Relaxed crystal structures

Ac2Ge2Te (Cmmm), relaxed in r2SCAN+rVV10:
{"group": "Cmmm", "cell": {"a": 4.052, "b": 17.336, "c": 4.203}, "sites": [["Ac", "4i", 0, 0.1292, 0], ["Ge", "4j", 0, 0.2918, 0.5], ["Te", "2c", 0.5, 0, 0.5]]}
